Relaxed structures: Fm-3m ThO2(110) on P-4m2 Si3Ge(112) [diamond structure (110)]

2 cells of ThO2(110) on 1 of Si3Ge(112), with [001] along [1-10]; the film is strained by −1.9% and −2.1% in the plane and +2.1% along its normal. The learned potential PET-MAD placed the film on the substrate, for up to three pairs of terminations. DFT then relaxed up to 6 Å on each side of the interface, with the rest of the substrate held and the rest of the film rigid, and the same atoms of each slab alone.

The interface (12 Ge, 4 H, 40 O, 36 Si and 20 Th atoms), relaxed in r2SCAN+rVV10:
112
Lattice="5.4703 0 0 0 7.7543 0 0 0 56" pbc="T T F"
H 3.58 1.839 6.543
H 0.528 3.796 6.529
H 3.625 5.804 6.513
H 0.485 7.722 6.556
Si 1.407 3.798 7.736
Si 2.723 1.865 7.77
Ge 2.717 5.775 7.753
Si 1.353 7.719 7.772
Si 4.115 1.853 9.657
Ge 0.006 3.818 9.665
Si 4.096 5.774 9.692
Si 5.467 7.686 9.684
Ge 2.735 1.874 11.608
Si 1.366 3.836 11.632
Si 2.737 5.747 11.613
Si 1.374 7.663 11.589
Si 0 3.805 13.545
Si 4.103 5.724 13.526
Ge 0 7.682 13.545
Si 4.103 1.885 13.564
Si 2.735 1.875 15.484
Si 1.368 3.794 15.464
Ge 2.735 5.752 15.484
Si 1.368 7.71 15.503
Si 4.103 1.865 17.403
Ge 0 3.823 17.422
Si 4.103 5.781 17.442
Si 0 7.7 17.422
Si 1.368 7.69 19.342
Ge 2.735 1.893 19.361
Si 1.368 3.851 19.38
Si 2.735 5.77 19.361
Si 4.103 1.922 21.319
Si 0 3.841 21.299
Si 4.103 5.76 21.28
Ge 0 7.718 21.299
Si 2.735 1.911 23.238
Si 1.368 3.831 23.219
Ge 2.735 5.789 23.238
Si 1.368 7.746 23.257
Ge 5.454 3.843 25.144
Si 5.454 7.727 25.148
Si 4.081 1.889 25.199
Si 4.089 5.804 25.233
Si 1.355 7.702 27.036
Si 1.365 3.867 27.067
Ge 2.719 1.903 27.207
Si 2.714 5.789 27.187
Si 0.073 3.863 28.986
Si 4.227 5.769 29.042
Ge 0.084 7.706 29.014
Si 4.275 1.923 29.072
O 3.633 1.915 30.688
O 3.601 5.777 30.664
Th 2.18 3.847 31.151
Th 2.192 7.721 31.158
O 1.082 1.904 31.456
O 1.08 5.787 31.47
O 3.602 3.848 33.047
O 3.605 7.72 33.046
Th 5.027 1.908 33.125
Th 5.029 5.783 33.133
O 0.872 3.843 33.222
O 0.874 7.726 33.224
O 3.635 1.906 35.129
Th 2.258 3.844 35.145
O 3.635 5.785 35.132
Th 2.257 7.724 35.146
O 0.874 1.907 35.153
O 0.874 5.784 35.151
Th 4.995 1.907 37.154
O 0.907 3.845 37.154
O 3.613 3.846 37.156
Th 4.995 5.784 37.154
O 0.907 7.722 37.154
O 3.613 7.723 37.156
O 0.878 1.907 39.173
O 3.643 1.906 39.171
Th 2.26 3.846 39.171
O 0.878 5.784 39.173
O 3.643 5.784 39.171
Th 2.26 7.723 39.171
Th 4.995 1.907 41.189
O 0.907 3.845 41.189
O 3.613 3.846 41.19
Th 4.995 5.784 41.189
O 0.907 7.722 41.189
O 3.613 7.723 41.19
O 0.878 1.907 43.208
O 3.643 1.906 43.206
Th 2.26 3.846 43.206
O 0.878 5.784 43.208
O 3.643 5.784 43.206
Th 2.26 7.723 43.206
Th 4.997 1.909 45.204
O 0.908 3.846 45.219
O 3.617 3.845 45.216
Th 4.997 5.786 45.204
O 0.908 7.723 45.219
O 3.617 7.723 45.216
O 0.861 1.907 47.228
O 3.662 1.907 47.23
O 0.861 5.784 47.228
O 3.662 5.785 47.23
Th 2.265 3.846 47.337
Th 2.265 7.723 47.337
Th 5 1.906 49.072
Th 5 5.784 49.072
O 0.837 3.845 49.167
O 3.688 3.845 49.166
O 0.837 7.723 49.167
O 3.688 7.722 49.166

The strained slab of Fm-3m ThO2(110) alone (40 O and 20 Th atoms), relaxed in r2SCAN+rVV10:
60
Lattice="5.4703 0 0 0 7.7543 0 0 0 32" pbc="T T F"
O 0.95 1.89 6.995
O 3.572 1.89 6.996
O 0.95 5.767 6.995
O 3.572 5.767 6.996
Th 2.261 3.829 7.091
Th 2.261 7.706 7.091
Th 4.996 1.89 8.876
O 0.918 3.829 8.949
O 3.604 3.829 8.949
Th 4.996 5.767 8.876
O 0.918 7.706 8.949
O 3.604 7.706 8.949
O 0.882 1.89 10.961
O 3.64 1.89 10.962
Th 2.261 3.829 10.99
O 0.882 5.767 10.961
O 3.64 5.767 10.962
Th 2.261 7.706 10.99
Th 4.996 1.89 12.973
O 0.908 3.828 12.973
O 3.614 3.829 12.975
Th 4.996 5.768 12.973
O 0.908 7.705 12.973
O 3.614 7.706 12.975
O 0.879 1.891 14.992
O 3.643 1.89 14.991
Th 2.261 3.829 14.991
O 0.879 5.768 14.992
O 3.643 5.767 14.991
Th 2.261 7.706 14.991
Th 4.996 1.89 17.008
O 0.908 3.828 17.008
O 3.614 3.829 17.01
Th 4.996 5.768 17.008
O 0.908 7.705 17.008
O 3.614 7.706 17.01
O 0.879 1.891 19.027
O 3.643 1.89 19.026
Th 2.261 3.829 19.026
O 0.879 5.768 19.027
O 3.643 5.767 19.026
Th 2.261 7.706 19.026
Th 4.998 1.892 21.023
O 0.909 3.829 21.039
O 3.617 3.829 21.036
Th 4.998 5.769 21.023
O 0.909 7.707 21.039
O 3.617 7.706 21.036
O 0.862 1.89 23.048
O 3.663 1.891 23.05
O 0.862 5.768 23.048
O 3.663 5.768 23.05
Th 2.265 3.829 23.156
Th 2.265 7.707 23.156
Th 5.001 1.89 24.892
Th 5.001 5.767 24.892
O 0.837 3.829 24.987
O 3.689 3.828 24.985
O 0.837 7.706 24.987
O 3.689 7.705 24.985
